Relaxed structures: NiGaAlO4

In NiGaAlO4, one Ga atom in 4 was replaced by Cd, In or Sn. All runs used one cell of 28 atoms, in which the atoms and the lattice relaxed.

NiGaAlO4 (Imma), spin-polarized, not the ground state, relaxed in r2SCAN:
{"group": "Imma", "cell": {"a": 5.696, "b": 5.791, "c": 8.173}, "sites": [["Al", "4a", 0, 0, 0], ["Ga", "4e", 0, 0.25, 0.633], ["Ni", "4c", 0.25, 0.25, 0.25], ["O", "8h", 0, 0.0048, 0.2302], ["O", "8i", 0.2282, 0.25, 0.9992]]}

NiGaAlO4 (Imma), spin-polarized, not the ground state, relaxed in PBEsol:
{"group": "Imma", "cell": {"a": 5.688, "b": 5.795, "c": 8.17}, "sites": [["Al", "4a", 0, 0, 0], ["Ga", "4e", 0, 0.25, 0.6327], ["Ni", "4c", 0.25, 0.25, 0.25], ["O", "8h", 0, 0.0064, 0.2307], ["O", "8i", 0.2279, 0.25, 0.9998]]}

NiGaAlO4 (Imma), spin-polarized, not the ground state, relaxed in r2SCAN+rVV10:
{"group": "Imma", "cell": {"a": 5.682, "b": 5.778, "c": 8.157}, "sites": [["Al", "4a", 0, 0, 0], ["Ga", "4e", 0, 0.25, 0.6328], ["Ni", "4c", 0.25, 0.25, 0.25], ["O", "8h", 0, 0.0047, 0.2303], ["O", "8i", 0.2282, 0.25, 0.9994]]}

Cd substituting for Ga in NiGaAlO4 (Imma), 1 in 4, spin-polarized, not the ground state, relaxed in r2SCAN:
28
Lattice="-5.7636 0 0 0 -5.7879 0 0 0 8.3162" pbc="T T T"
O -4.451 -1.447 0
O -1.312 -1.447 0
Cd -2.882 -4.341 1.082
O 0 -2.841 1.911
O 0 -0.053 1.911
Ni -4.338 -1.447 2.132
Ni -1.426 -1.447 2.132
O -2.882 -2.683 2.386
O -2.882 -0.21 2.386
Ga 0 -4.341 3.061
O -4.191 -4.341 4.14
O -1.572 -4.341 4.14
Al -2.882 -2.868 4.215
O -4.214 -1.447 4.214
O -1.55 -1.447 4.214
Al -2.882 -0.026 4.215
Ga 0 -1.447 5.257
O -2.882 -5.757 6.086
O -2.882 -2.925 6.086
Ni -4.34 -4.341 6.206
Ni -1.423 -4.341 6.206
O 0 -5.769 6.35
O 0 -2.913 6.35
Ga -2.882 -1.447 7.234
Al 0 -5.774 8.245
O -4.564 -4.341 8.17
O -1.2 -4.341 8.17
Al 0 -2.908 8.245

Cd substituting for Ga in NiGaAlO4 (Imma), 1 in 4, spin-polarized, not the ground state, relaxed in PBEsol:
28
Lattice="-5.7577 0 0 0 -5.7898 0 0 0 8.2981" pbc="T T T"
O -4.45 -1.447 0.003
O -1.308 -1.447 0.003
Cd -2.879 -4.342 1.083
O 0 -2.834 1.904
O 0 -0.061 1.904
Ni -4.335 -1.447 2.127
Ni -1.423 -1.447 2.127
O -2.879 -2.679 2.371
O -2.879 -0.216 2.371
Ga 0 -4.342 3.05
O -4.186 -4.342 4.14
O -1.571 -4.342 4.14
Al -2.879 -2.873 4.205
O -4.205 -1.447 4.202
O -1.552 -1.447 4.202
Al -2.879 -0.022 4.205
Ga 0 -1.447 5.243
O -2.879 -5.747 6.082
O -2.879 -2.938 6.082
Ni -4.335 -4.342 6.191
Ni -1.423 -4.342 6.191
O 0 -5.757 6.331
O 0 -2.928 6.331
Ga -2.879 -1.447 7.225
O -4.552 -4.342 8.145
O -1.205 -4.342 8.145
Al 0 -5.777 8.234
Al 0 -2.907 8.234

Cd substituting for Ga in NiGaAlO4 (Imma), 1 in 4, spin-polarized, not the ground state, relaxed in r2SCAN+rVV10:
28
Lattice="-5.7493 0 0 0 -5.7742 0 0 0 8.2979" pbc="T T T"
O -4.44 -1.444 0.003
O -1.31 -1.444 0.003
Cd -2.875 -4.331 1.079
O 0 -2.835 1.906
O 0 -0.052 1.906
Ni -4.328 -1.444 2.126
Ni -1.421 -1.444 2.126
O -2.875 -2.678 2.379
O -2.875 -0.209 2.379
Ga 0 -4.331 3.056
O -4.181 -4.331 4.132
O -1.568 -4.331 4.132
Al -2.875 -2.862 4.206
O -4.204 -1.444 4.203
O -1.546 -1.444 4.203
Al -2.875 -0.025 4.206
Ga 0 -1.444 5.243
O -2.875 -5.743 6.074
O -2.875 -2.918 6.074
Ni -4.329 -4.331 6.192
Ni -1.42 -4.331 6.192
O 0 -5.755 6.336
O 0 -2.906 6.336
Ga -2.875 -1.444 7.221
Al 0 -5.761 8.229
O -4.551 -4.331 8.151
O -1.198 -4.331 8.151
Al 0 -2.901 8.229

In substituting for Ga in NiGaAlO4 (Imma), 1 in 4, spin-polarized, not the ground state, relaxed in r2SCAN:
28
Lattice="-5.7553 0 0 0 -5.8271 0 0 0 8.277" pbc="T T T"
In -2.878 -4.37 1.103
O 0 -2.909 1.877
O 0 -0.004 1.877
Ni -4.344 -1.457 2.107
Ni -1.412 -1.457 2.107
O -2.878 -2.779 2.342
O -2.878 -0.135 2.342
Ga 0 -4.37 3.043
O -4.187 -4.37 4.122
O -1.568 -4.37 4.122
Al -2.878 -2.895 4.18
O -4.2 -1.457 4.187
O -1.556 -1.457 4.187
Al -2.878 -0.018 4.18
Ga 0 -1.457 5.241
O -2.878 -5.792 6.056
O -2.878 -2.949 6.056
Ni -4.334 -4.37 6.173
Ni -1.421 -4.37 6.173
O 0 -5.809 6.347
O 0 -2.931 6.347
Ga -2.878 -1.457 7.168
O -4.522 -4.37 8.179
O -1.233 -4.37 8.179
Al 0 -2.911 8.236
Al 0 -0.002 8.236
O -4.437 -1.457 8.271
O -1.319 -1.457 8.271

In substituting for Ga in NiGaAlO4 (Imma), 1 in 4, spin-polarized, not the ground state, relaxed in PBEsol:
28
Lattice="-5.7464 0 0 0 -5.8309 0 0 0 8.2693" pbc="T T T"
In -2.873 -4.373 1.105
O 0 -2.901 1.878
O 0 -0.014 1.878
Ni -4.338 -1.458 2.104
Ni -1.409 -1.458 2.104
O -2.873 -2.768 2.333
O -2.873 -0.148 2.333
Ga 0 -4.373 3.04
O -4.178 -4.373 4.122
O -1.568 -4.373 4.122
Al -2.873 -2.899 4.178
O -4.191 -1.458 4.178
O -1.556 -1.458 4.178
Al -2.873 -0.016 4.178
Ga 0 -1.458 5.234
O -2.873 -5.785 6.057
O -2.873 -2.961 6.057
Ni -4.326 -4.373 6.168
Ni -1.42 -4.373 6.168
O 0 -5.802 6.336
O 0 -2.944 6.336
Ga -2.873 -1.458 7.166
O -4.513 -4.373 8.165
O -1.233 -4.373 8.165
Al 0 -2.912 8.23
Al 0 -0.004 8.23
O -4.432 -1.458 8.268
O -1.314 -1.458 8.268

In substituting for Ga in NiGaAlO4 (Imma), 1 in 4, spin-polarized, not the ground state, relaxed in r2SCAN+rVV10:
28
Lattice="-5.7406 0 0 0 -5.813 0 0 0 8.2621" pbc="T T T"
In -2.87 -4.36 1.1
O 0 -2.903 1.874
O 0 -0.004 1.874
Ni -4.333 -1.453 2.103
Ni -1.407 -1.453 2.103
O -2.87 -2.772 2.337
O -2.87 -0.134 2.337
Ga 0 -4.36 3.04
O -4.177 -4.36 4.116
O -1.564 -4.36 4.116
Al -2.87 -2.888 4.172
O -4.189 -1.453 4.178
O -1.551 -1.453 4.178
Al -2.87 -0.018 4.172
Ga 0 -1.453 5.23
O -2.87 -5.778 6.046
O -2.87 -2.942 6.046
Ni -4.323 -4.36 6.161
Ni -1.417 -4.36 6.161
O 0 -5.796 6.335
O 0 -2.924 6.335
Ga -2.87 -1.453 7.157
O -4.51 -4.36 8.162
O -1.231 -4.36 8.162
Al 0 -2.904 8.222
Al 0 -0.002 8.222
O -4.425 -1.453 8.258
O -1.316 -1.453 8.258

Sn substituting for Ga in NiGaAlO4 (Imma), 1 in 4, spin-polarized, not the ground state, relaxed in r2SCAN:
28
Lattice="-5.7921 0 0 0 -5.834 0 0 0 8.2911" pbc="T T T"
Sn -2.896 -4.376 1.098
O 0 -2.907 1.882
O 0 -0.01 1.882
Ni -4.377 -1.459 2.118
Ni -1.415 -1.459 2.118
O -2.896 -2.779 2.352
O -2.896 -0.138 2.352
Ga 0 -4.376 3.047
O -4.21 -4.376 4.129
O -1.582 -4.376 4.129
Al -2.896 -2.898 4.203
O -4.222 -1.459 4.196
O -1.57 -1.459 4.196
Al -2.896 -0.019 4.203
Ga 0 -1.459 5.242
O -2.896 -5.798 6.072
O -2.896 -2.953 6.072
Ni -4.368 -4.376 6.178
Ni -1.425 -4.376 6.178
O 0 -5.817 6.349
O 0 -2.934 6.349
Ga -2.896 -1.459 7.191
O -4.577 -4.376 8.182
O -1.215 -4.376 8.182
Al 0 -2.902 8.242
Al 0 -0.015 8.242
O -4.473 -1.459 8.282
O -1.319 -1.459 8.282

Sn substituting for Ga in NiGaAlO4 (Imma), 1 in 4, spin-polarized, not the ground state, relaxed in PBEsol:
28
Lattice="-5.7431 0 0 0 -5.8574 0 0 0 8.2945" pbc="T T T"
Sn -2.872 -4.393 1.139
O 0 -2.923 1.871
O 0 -0.006 1.871
Ni -4.353 -1.464 2.124
Ni -1.39 -1.464 2.124
O -2.872 -2.764 2.336
O -2.872 -0.165 2.336
Ga 0 -4.393 3.038
O -4.172 -4.393 4.127
O -1.571 -4.393 4.127
Al -2.872 -2.912 4.203
O -4.187 -1.464 4.193
O -1.556 -1.464 4.193
Al -2.872 -0.017 4.203
Ga 0 -1.464 5.256
O -2.872 -5.813 6.076
O -2.872 -2.973 6.076
Ni -4.329 -4.393 6.178
Ni -1.414 -4.393 6.178
O 0 -5.83 6.361
O 0 -2.956 6.361
Ga -2.872 -1.464 7.185
O -4.5 -4.393 8.182
O -1.243 -4.393 8.182
Al 0 -2.91 8.252
O -4.432 -1.464 8.29
O -1.311 -1.464 8.29
Al 0 -0.019 8.252

Sn substituting for Ga in NiGaAlO4 (Imma), 1 in 4, spin-polarized, not the ground state, relaxed in r2SCAN+rVV10:
28
Lattice="-5.7772 0 0 0 -5.8184 0 0 0 8.275" pbc="T T T"
Sn -2.889 -4.364 1.093
O 0 -2.9 1.878
O 0 -0.009 1.878
Ni -4.366 -1.455 2.113
Ni -1.411 -1.455 2.113
O -2.889 -2.773 2.346
O -2.889 -0.136 2.346
Ga 0 -4.364 3.044
O -4.2 -4.364 4.122
O -1.577 -4.364 4.122
Al -2.889 -2.891 4.195
O -4.211 -1.455 4.185
O -1.566 -1.455 4.185
Al -2.889 -0.018 4.195
Ga 0 -1.455 5.229
O -2.889 -5.782 6.062
O -2.889 -2.945 6.062
Ni -4.356 -4.364 6.166
Ni -1.421 -4.364 6.166
O 0 -5.802 6.336
O 0 -2.925 6.336
Ga -2.889 -1.455 7.18
O -4.564 -4.364 8.165
O -1.213 -4.364 8.165
Al 0 -2.893 8.227
Al 0 -0.016 8.227
O -4.461 -1.455 8.269
O -1.316 -1.455 8.269
